Relaxed crystal structures

Sr2CoO3Cl (P2/c), relaxed in r2SCAN+U:
{"group": "P2/c", "cell": {"a": 5.53, "b": 14.367, "c": 5.532, "beta": 92.13}, "sites": [["Sr", "2e", 0, 0.0957, 0.25], ["Sr", "2e", 0, 0.3412, 0.25], ["Sr", "2f", 0.5, 0.6573, 0.25], ["Sr", "2f", 0.5, 0.9007, 0.25], ["Co", "2e", 0, 0.7919, 0.25], ["Co", "2f", 0.5, 0.2002, 0.25], ["O", "2e", 0, 0.9261, 0.25], ["O", "2f", 0.5, 0.0742, 0.25], ["O", "4g", 0.2433, 0.2301, 0.9924], ["O", "4g", 0.2574, 0.2259, 0.4932], ["Cl", "2e", 0, 0.5774, 0.25], ["Cl", "2f", 0.5, 0.4235, 0.25]]}

Sr2GaO3Cl (P4/nmm), no spin, relaxed in r2SCAN+U:
{"group": "P4/nmm", "origin": 2, "cell": {"a": 3.881, "c": 14.55}, "sites": [["Sr", "2c", 0.25, 0.25, 0.0937], ["Sr", "2c", 0.25, 0.25, 0.3413], ["Ga", "2c", 0.25, 0.25, 0.7968], ["O", "2c", 0.25, 0.25, 0.9254], ["O", "4f", 0.75, 0.25, 0.2283], ["Cl", "2c", 0.25, 0.25, 0.5776]]}

Li2CoTeO6 (P1), relaxed in r2SCAN+U:
{"group": "P1", "cell": {"a": 4.944, "b": 4.951, "c": 5.509, "alpha": 115.92, "beta": 90.76, "gamma": 119.17}, "sites": [["Li", "1a", 0, 0, 0], ["Li", "1a", 0.2561, 0.5163, 0.8018], ["Co", "1a", 0.8019, 0.5921, 0.4022], ["Te", "1a", 0.4728, 0.9509, 0.43], ["O", "1a", 0.067, 0.7573, 0.1865], ["O", "1a", 0.1908, 0.781, 0.6421], ["O", "1a", 0.4329, 0.5016, 0.1925], ["O", "1a", 0.5816, 0.4342, 0.64], ["O", "1a", 0.6989, 0.1343, 0.1944], ["O", "1a", 0.8509, 0.0431, 0.6387]]}

BaCoTeO6 (C2/c), relaxed in r2SCAN+U:
{"group": "C2/c", "cell": {"a": 5.087, "b": 8.733, "c": 11.671, "beta": 90.59}, "sites": [["Ba", "4a", 0, 0, 0], ["Co", "4e", 0, 0.3296, 0.25], ["Te", "4e", 0, 0.667, 0.25], ["O", "8f", 0.1124, 0.4965, 0.3428], ["O", "8f", 0.1877, 0.1963, 0.3426], ["O", "8f", 0.1969, 0.1909, 0.843]]}
